Relaxed surfaces of SbCr3O6 (P2/c)

Miller indices refer to the conventional cell with roughly a = 17.4 Å, b = 4.9 Å, c = 5.4 Å, beta = 100.6°. A slab's termination, or an adsorbate's site, needn't be the most stable one. Unless it was free, the lattice is the bulk crystal's, which may come from another functional.

A (211) slab (48 Cr, 96 O and 16 Sb atoms), relaxed in r2SCAN+U with the first 99 atoms held:
160
Lattice="7.3212 0 0 -3.0135 19.5506 0 0 0 30.805" pbc="T T F"
O 3.934 3.943 11.595
O 3.632 6.779 11.676
Cr 0.194 8.771 11.796
Cr 3.824 8.755 11.826
O -2.107 17.931 11.813
Cr 1.086 0.388 11.954
Cr 4.743 0.386 11.958
O 1.303 4.961 12.056
O 2.863 16.139 12.122
O 3.613 13.378 12.211
O 4.362 10.617 12.301
O 1.615 2.245 12.366
Cr 1.831 6.817 12.468
Cr 5.496 6.82 12.465
O 2.011 8.825 12.61
Cr -0.29 17.985 12.626
Cr 3.402 18.001 12.596
O 6.607 0.426 12.746
O 6.305 3.262 12.828
O -0.021 7.258 13.121
O -0.242 10.119 13.203
O 4.254 1.705 13.343
Sb 2.446 14.572 13.312
O 1.537 18.415 13.261
Cr 0.789 3.707 13.481
Cr 4.449 3.707 13.482
Sb -1.435 14.456 13.523
O 4.668 8.294 13.57
O -1.094 19.434 13.729
O -1.716 12.496 13.807
O 4.983 5.559 13.885
O -0.779 16.698 14.044
Cr 2.454 1.735 14.132
Cr 6.114 1.735 14.133
Sb 5.324 10.537 14.091
O 2.648 3.737 14.271
Sb 1.443 10.421 14.302
O 2.352 6.577 14.352
O 4.131 14.874 14.411
O 3.91 17.735 14.493
O 0.597 2.18 14.786
O 0.295 5.016 14.868
Cr 0.488 6.991 15.018
Cr 4.179 7.008 14.988
O 1.878 16.168 15.004
Cr -1.607 18.173 15.149
Cr 2.058 18.175 15.145
O 5.288 3.197 15.248
O -0.473 14.375 15.313
O 0.276 11.615 15.403
O 1.026 8.854 15.492
O 5.6 0.481 15.557
Cr 2.16 5.056 15.656
Cr 5.816 5.054 15.66
O 5.996 7.061 15.801
Cr 0.065 16.238 15.787
Cr 3.695 16.221 15.817
O 0.257 18.213 15.937
O 2.969 1.499 16.019
O 3.964 5.494 16.312
O 3.743 8.355 16.394
Sb -0.89 12.808 16.503
O -1.8 16.652 16.453
O -2.095 19.492 16.534
Cr 1.112 1.943 16.673
Cr 4.774 1.944 16.672
Sb 2.55 12.692 16.714
O 1.332 6.531 16.761
O 2.891 17.67 16.92
O 2.269 10.733 16.998
O 1.647 3.795 17.076
O 3.206 14.935 17.235
Sb 1.988 8.774 17.282
Cr -0.236 19.522 17.324
Cr 3.425 19.522 17.323
O 6.633 1.973 17.462
O 6.337 4.814 17.544
Sb 5.428 8.657 17.493
O 0.795 13.11 17.602
O 0.574 15.971 17.684
O 4.582 0.416 17.977
O 4.28 3.252 18.059
Cr 0.843 5.244 18.179
Cr 4.473 5.228 18.209
O -1.458 14.404 18.195
Cr -1.279 16.412 18.337
Cr 2.378 16.409 18.341
O 1.951 1.433 18.439
O 3.512 12.612 18.505
O 4.261 9.851 18.594
O 5.011 7.09 18.683
O -0.75 18.268 18.749
Cr 6.145 3.292 18.847
Cr 2.48 3.29 18.851
O 2.66 5.298 18.993
Cr 0.358 14.458 19.009
Cr 4.05 14.474 18.979
O 4.242 16.45 19.129
O 3.941 19.286 19.21
Sb -2.057 18.44 7.2
O 1.566 0.693 7.666
O 3.555 18.402 8.107
O 6.281 1.651 8.284
O 4.235 0.246 8.66
O -1.025 17.871 8.839
Cr 0.71 2.036 8.865
Cr 4.505 2.162 8.921
O 4.935 4.026 9.221
Cr 6.005 0.045 9.331
Cr 2.493 0.188 9.425
O -0.433 14.995 9.418
O 2.615 2.206 9.527
O 2.32 5.06 9.695
O 0.568 0.564 10.056
O 0.281 3.507 10.101
Sb -1.663 16.379 10.114
Cr 4.091 5.361 10.314
Sb 1.35 15.426 10.318
Cr 0.562 5.526 10.384
O 5.261 1.676 10.589
O 0.999 7.364 10.737
O 2.627 18.625 10.812
Cr 2.129 3.5 10.906
Cr 5.811 3.526 10.915
O 6.003 5.55 11.038
O 5.674 8.406 11.22
O 0.023 16.706 11.207
O -0.072 19.519 11.312
Sb 5.058 12.386 11.575
O 1.065 14.117 11.707
Sb 4.939 11.399 19.447
O 0.631 3.731 19.49
O 0.527 6.608 19.624
O 2.196 14.843 19.581
O -0.84 9.067 19.748
O 1.867 17.687 19.767
Cr 5.073 0.143 19.893
Cr 1.434 0.167 19.909
O 5.317 4.764 19.915
O -0.452 15.867 20.073
O 5.605 2.019 20.23
Sb 6.09 7.335 20.419
Cr -0.01 17.694 20.421
Cr 3.779 17.858 20.483
Sb 2.293 6.538 20.561
O 3.283 0.172 20.709
O 2.976 3.09 20.717
O -1.771 18.166 21.108
O 0.933 1.451 21.303
Cr 1.034 3.424 21.397
Cr 4.856 3.563 21.402
O 2.925 19.193 21.586
Cr 6.341 1.505 21.922
O 1.49 5.355 21.912
Cr 2.876 1.628 21.956
O 6.646 3.42 22.165
O 4.175 5.007 22.506
O 4.585 1.979 22.617
O 2.007 2.996 23.132
Sb 2.634 4.79 23.587

A (211) slab (48 Cr, 96 O and 16 Sb atoms), relaxed in r2SCAN+U with the first 99 atoms held:
160
Lattice="7.3212 0 0 -3.0135 19.5506 0 0 0 30.805" pbc="T T F"
O 3.934 3.943 11.595
O 3.632 6.779 11.676
Cr 0.194 8.771 11.796
Cr 3.824 8.755 11.826
O -2.107 17.931 11.813
Cr 1.086 0.388 11.954
Cr 4.743 0.386 11.958
O 1.303 4.961 12.056
O 2.863 16.139 12.122
O 3.613 13.378 12.211
O 4.362 10.617 12.301
O 1.615 2.245 12.366
Cr 1.831 6.817 12.468
Cr 5.496 6.82 12.465
O 2.011 8.825 12.61
Cr -0.29 17.985 12.626
Cr 3.402 18.001 12.596
O 6.607 0.426 12.746
O 6.305 3.262 12.828
O -0.021 7.258 13.121
O -0.242 10.119 13.203
O 4.254 1.705 13.343
Sb 2.446 14.572 13.312
O 1.537 18.415 13.261
Cr 0.789 3.707 13.481
Cr 4.449 3.707 13.482
Sb -1.435 14.456 13.523
O 4.668 8.294 13.57
O -1.094 19.434 13.729
O -1.716 12.496 13.807
O 4.983 5.559 13.885
O -0.779 16.698 14.044
Cr 2.454 1.735 14.132
Cr 6.114 1.735 14.133
Sb 5.324 10.537 14.091
O 2.648 3.737 14.271
Sb 1.443 10.421 14.302
O 2.352 6.577 14.352
O 4.131 14.874 14.411
O 3.91 17.735 14.493
O 0.597 2.18 14.786
O 0.295 5.016 14.868
Cr 0.488 6.991 15.018
Cr 4.179 7.008 14.988
O 1.878 16.168 15.004
Cr -1.607 18.173 15.149
Cr 2.058 18.175 15.145
O 5.288 3.197 15.248
O -0.473 14.375 15.313
O 0.276 11.615 15.403
O 1.026 8.854 15.492
O 5.6 0.481 15.557
Cr 2.16 5.056 15.656
Cr 5.816 5.054 15.66
O 5.996 7.061 15.801
Cr 0.065 16.238 15.787
Cr 3.695 16.221 15.817
O 0.257 18.213 15.937
O 2.969 1.499 16.019
O 3.964 5.494 16.312
O 3.743 8.355 16.394
Sb -0.89 12.808 16.503
O -1.8 16.652 16.453
O -2.095 19.492 16.534
Cr 1.112 1.943 16.673
Cr 4.774 1.944 16.672
Sb 2.55 12.692 16.714
O 1.332 6.531 16.761
O 2.891 17.67 16.92
O 2.269 10.733 16.998
O 1.647 3.795 17.076
O 3.206 14.935 17.235
Sb 1.988 8.774 17.282
Cr -0.236 19.522 17.324
Cr 3.425 19.522 17.323
O 6.633 1.973 17.462
O 6.337 4.814 17.544
Sb 5.428 8.657 17.493
O 0.795 13.11 17.602
O 0.574 15.971 17.684
O 4.582 0.416 17.977
O 4.28 3.252 18.059
Cr 0.843 5.244 18.179
Cr 4.473 5.228 18.209
O -1.458 14.404 18.195
Cr -1.279 16.412 18.337
Cr 2.378 16.409 18.341
O 1.951 1.433 18.439
O 3.512 12.612 18.505
O 4.261 9.851 18.594
O 5.011 7.09 18.683
O -0.75 18.268 18.749
Cr 6.145 3.292 18.847
Cr 2.48 3.29 18.851
O 2.66 5.298 18.993
Cr 0.358 14.458 19.009
Cr 4.05 14.474 18.979
O 4.242 16.45 19.129
O 3.941 19.286 19.21
Sb -2.112 18.455 7.201
O 1.53 0.708 7.671
O 6.276 1.762 8.177
O 3.573 18.339 8.155
O 4.212 0.293 8.64
Cr 0.683 2.076 8.833
Cr 4.513 2.194 8.887
O -0.988 17.932 8.854
O 0.532 15.618 9.054
O 4.941 4.057 9.222
Cr 6.028 0.187 9.34
Cr 2.485 0.255 9.411
O 2.612 2.246 9.502
O 2.318 5.072 9.697
Sb -1.096 16.262 9.924
O 0.561 0.629 10.076
O 0.276 3.532 10.099
Sb 2.084 16.495 10.116
Cr 4.089 5.369 10.317
Cr 0.561 5.533 10.384
O 5.27 1.675 10.577
O 1.002 7.374 10.739
O 2.515 18.449 10.805
Cr 2.127 3.507 10.899
Cr 5.81 3.538 10.912
O 6.003 5.557 11.043
Sb 4.495 12.154 11.031
O 5.676 8.412 11.22
O 0.323 16.717 11.264
O -0.067 19.525 11.313
Sb 2.824 10.855 19.223
O -0.68 8.996 19.3
O 0.626 3.71 19.449
O 0.425 6.543 19.542
O 2.203 14.807 19.582
O 1.872 17.671 19.764
Cr 1.446 0.182 19.921
Cr 5.073 0.155 19.899
O 5.283 4.679 19.965
O -0.442 15.857 20.061
O 5.642 1.997 20.201
Sb -1.133 7.414 20.319
Cr -0.006 17.717 20.426
Cr 3.784 17.873 20.496
Sb 2.356 6.809 20.596
O 3.285 0.166 20.726
O 3.04 3.118 20.698
O -1.765 18.161 21.112
O 0.977 1.458 21.305
Cr 1.099 3.491 21.363
Cr 4.894 3.612 21.487
O 2.945 19.196 21.582
O 1.504 5.35 21.687
Cr 6.409 1.519 21.878
Cr 2.86 1.724 21.982
O 6.68 3.415 22.12
O 3.182 7.007 22.371
O 4.645 2.028 22.519
O 4.45 4.766 22.689
O 2.081 3.18 23.027
Sb 2.668 5.238 23.395

A (001) slab (48 Cr, 96 O and 16 Sb atoms), relaxed in r2SCAN+U with the first 62 atoms held:
160
Lattice="9.8844 0 0 0 17.4093 0 0 0 24.8981" pbc="T T F"
O 4.463 8.982 10.688
O 9.405 8.982 10.688
Cr 3.707 10.849 10.774
Cr 8.65 10.849 10.774
Sb 1.072 17.24 10.822
Sb 6.015 17.24 10.822
O 2.963 5.319 10.955
O 7.906 5.319 10.955
O 0 1.492 11.122
O 4.942 1.492 11.122
Cr 3.71 7.194 11.051
Cr 8.652 7.194 11.051
Cr 1.233 13.199 11.193
Cr 6.175 13.199 11.193
O 1.979 15.074 11.289
O 6.921 15.074 11.289
Sb 3.87 3.153 11.421
Sb 8.812 3.153 11.421
Cr 1.235 9.544 11.47
Cr 6.177 9.544 11.47
O 0.479 11.41 11.556
O 5.421 11.41 11.556
Cr 1.259 5.917 11.756
Cr 6.201 5.917 11.756
O 1.997 7.764 11.832
O 6.939 7.764 11.832
O 0.537 4.102 12.166
O 5.479 4.102 12.166
O 4.66 14.095 12.17
O 9.602 14.095 12.17
O 2.752 10.445 12.449
O 7.694 10.445 12.449
O 4.66 6.795 12.729
O 9.602 6.795 12.729
O 0.537 16.788 12.732
O 5.479 16.788 12.732
O 1.997 13.126 13.066
O 6.939 13.126 13.066
Cr 1.259 14.973 13.142
Cr 6.201 14.973 13.142
O 0.479 9.479 13.342
O 5.421 9.479 13.342
Cr 1.235 11.346 13.428
Cr 6.177 11.346 13.428
Sb 3.87 0.328 13.477
Sb 8.812 0.328 13.477
O 1.979 5.816 13.609
O 6.921 5.816 13.609
Cr 1.233 7.691 13.705
Cr 6.175 7.691 13.705
O 0 1.989 13.776
O 4.942 1.989 13.776
Cr 3.71 13.696 13.847
Cr 8.652 13.696 13.847
O 2.963 15.571 13.943
O 7.906 15.571 13.943
Sb 1.072 3.65 14.076
Sb 6.015 3.65 14.076
Cr 3.707 10.041 14.124
Cr 8.65 10.041 14.124
O 4.463 11.908 14.21
O 9.405 11.908 14.21
O 2.785 9.534 7.244
O 0.598 15.711 7.399
O 5.559 15.692 7.416
O 9.551 5.835 7.526
O 4.613 5.884 7.533
O 6.855 12.143 7.794
O 1.928 12.228 7.759
O 5.528 8.574 8.022
Cr 1.267 14.097 8.015
Cr 6.221 14.08 8.012
Sb 4.272 17.039 7.958
Sb 9.21 17.054 7.957
O 0.53 1.211 8.114
O 5.468 1.199 8.125
O 0.459 8.485 8.07
Cr 1.36 10.247 8.093
O 1.943 4.718 8.341
O 6.871 4.739 8.348
Cr 1.097 6.6 8.343
Cr 6.1 10.356 8.295
Cr 6.025 6.639 8.359
Cr 3.511 12.639 8.634
O 2.956 14.504 8.607
O 7.917 14.455 8.591
Cr 3.714 8.982 8.736
Cr 8.481 12.581 8.651
O 9.358 10.865 8.817
Cr 8.776 8.934 8.891
O 4.441 10.939 8.9
Sb 1.329 2.926 9.014
Sb 6.267 2.935 9.005
Cr 3.668 5.439 9.056
Cr 8.613 5.424 9.055
O 2.907 7.257 9.184
O 7.871 7.266 9.175
O 4.47 3.615 9.53
O 9.411 3.61 9.529
O 0.239 13.561 9.504
O 5.186 13.581 9.501
O 7.146 9.95 9.801
O 2.183 9.961 9.816
O 4.426 16.387 9.962
O 9.371 16.379 9.958
O 0.285 6.306 10.081
O 5.231 6.311 10.086
O 7.912 12.65 10.461
O 2.973 12.669 10.46
Cr 3.701 14.56 10.465
Cr 8.646 14.55 10.46
Cr 3.704 6.339 14.438
Cr 8.644 6.33 14.434
O 2.97 8.24 14.437
O 7.916 8.221 14.438
O 0.289 14.578 14.812
O 5.227 14.584 14.817
O 4.429 4.511 14.94
O 9.368 4.503 14.936
O 2.204 10.94 15.097
O 7.125 10.929 15.082
O 0.244 7.309 15.397
O 5.181 7.329 15.394
O 4.469 17.28 15.368
O 9.412 17.275 15.368
O 2.929 13.624 15.723
O 7.849 13.633 15.714
Cr 3.671 15.466 15.843
Cr 8.61 15.451 15.842
Sb 1.325 0.546 15.893
Sb 6.271 0.556 15.885
O 9.383 9.951 15.998
Cr 3.834 11.956 16.007
O 4.416 10.025 16.081
Cr 3.539 8.309 16.247
Cr 8.656 11.908 16.162
O 2.975 6.435 16.307
O 7.898 6.386 16.291
Cr 8.453 8.251 16.264
Cr 1.083 14.252 16.539
Cr 1.158 10.534 16.603
Cr 6.039 14.29 16.555
O 1.929 16.151 16.55
O 6.886 16.172 16.557
O 0.523 2.28 16.774
O 5.47 2.268 16.784
Cr 6.303 10.643 16.805
O 5.402 12.405 16.828
Sb 4.266 3.836 16.941
Sb 9.213 3.85 16.941
Cr 1.279 6.81 16.886
Cr 6.209 6.792 16.883
O 0.586 12.316 16.877
O 1.913 8.747 17.104
O 6.87 8.662 17.139
O 9.555 15.007 17.365
O 4.609 15.055 17.372
O 0.617 5.197 17.481
O 5.54 5.179 17.498
O 7.728 11.356 17.654

A (110) slab (36 Cr, 72 O and 12 Sb atoms), relaxed in r2SCAN+U with the first 62 atoms held:
120
Lattice="5.4014 0 0 2.1961 17.811 0 0 0 30.0017" pbc="T T F"
O 2.846 3.431 11.346
O 3.894 0.76 11.427
O 4.049 9.825 11.408
Cr 4.021 7.869 11.636
Sb 4.296 17.658 11.721
O 5.546 3.274 11.888
O 4.449 5.912 11.857
O 5.437 11.974 12.047
Cr 5.877 10.013 12.258
O 5.849 8.051 12.475
Cr 3.964 2.346 12.636
Cr 3.634 11.351 12.617
O 1.748 5.646 12.778
Cr 1.721 3.684 12.996
O 2.16 1.723 13.206
O 3.149 7.785 13.396
O 2.051 10.423 13.365
Sb 5.497 13.85 13.533
Cr 3.577 5.828 13.617
O 3.549 3.872 13.845
O 3.703 12.937 13.826
O 4.752 10.266 13.908
Cr 1.32 7.184 14.009
O 4.861 1.45 14.152
Sb 6.997 16.881 14.408
Cr 3.176 9.329 14.626
O 5.149 6.241 14.731
O 0.848 3.609 14.757
O 6.404 12.639 14.858
Cr 1.263 1.673 14.966
Cr 6.335 10.653 15.036
O 2.196 15.068 15.001
O 4.897 15.068 15.001
O 3.39 17.497 15.143
O 1.348 8.717 15.245
O 2.448 6.085 15.271
Cr 4.421 2.996 15.376
Sb 2.796 13.255 15.593
O 2.737 10.876 15.85
Cr 0.876 5.142 15.993
O 2.846 2.059 16.094
O 4.049 8.454 16.156
O 6.09 17.199 16.175
Cr 4.021 6.498 16.384
Sb 4.296 16.286 16.469
O 5.546 1.903 16.636
O 4.449 4.54 16.606
O 5.437 10.602 16.795
Cr 5.877 8.642 17.006
O 5.849 6.68 17.224
Cr 3.964 0.975 17.385
Cr 3.634 9.98 17.365
O 1.748 4.274 17.526
Cr 1.721 2.312 17.744
O 2.16 0.352 17.954
O 3.149 6.414 18.144
O 2.051 9.052 18.114
Sb 5.497 12.479 18.281
Cr 3.577 4.457 18.366
O 3.549 2.501 18.593
O 3.703 11.566 18.575
O 4.752 8.895 18.656
O 5.45 4.694 7.241
Cr 4.089 3.854 8.053
O 1.759 7.037 8.076
Cr 1.541 5.093 8.282
O 2.19 3.249 8.437
O 3.107 9.161 8.681
Sb 5.265 15.13 8.809
Cr 3.489 7.243 8.91
O 3.503 5.31 9.13
O 4.82 11.515 9.184
O 3.55 14.351 9.201
Cr 1.372 8.521 9.29
O 4.837 2.836 9.438
Sb 4.827 0.262 9.719
Cr 3.335 10.653 9.849
O 0.845 4.983 10.048
O 5.137 7.622 9.975
O 5.15 16.661 10.017
O 6.296 13.977 10.113
Cr 1.297 3.03 10.159
Cr 6.181 11.946 10.301
O 1.213 1.065 10.438
O 2.436 7.468 10.529
O 1.364 10.083 10.483
Cr 4.416 4.356 10.647
O 2.416 16.488 10.64
O 2.718 12.225 11.038
Sb 2.69 14.457 10.958
Cr 0.854 6.506 11.253
Cr 1.342 5.82 18.749
O 4.88 0.1 18.964
Sb 7.104 15.68 19.044
Cr 3.182 7.97 19.355
O 1.976 13.649 19.361
O 0.832 2.242 19.518
O 5.161 4.858 19.472
O 6.384 11.261 19.564
Cr 1.416 0.38 19.701
Cr 6.3 9.295 19.843
O 3.498 16.16 19.889
O 2.461 4.704 20.027
O 1.351 7.342 19.954
O 4.643 13.476 19.984
Cr 4.262 1.672 20.153
Sb 2.77 12.064 20.283
O 2.761 9.489 20.563
Cr 0.824 3.804 20.712
O 2.777 0.81 20.818
O 6.245 15.786 20.801
O 4.094 7.016 20.872
Cr 4.108 5.083 21.092
Sb 4.529 15.007 21.192
O 4.491 3.164 21.321
O 5.408 9.076 21.564
Cr 6.057 7.232 21.72
O 5.838 5.288 21.926
Cr 3.509 8.471 21.949
O 2.147 7.632 22.76
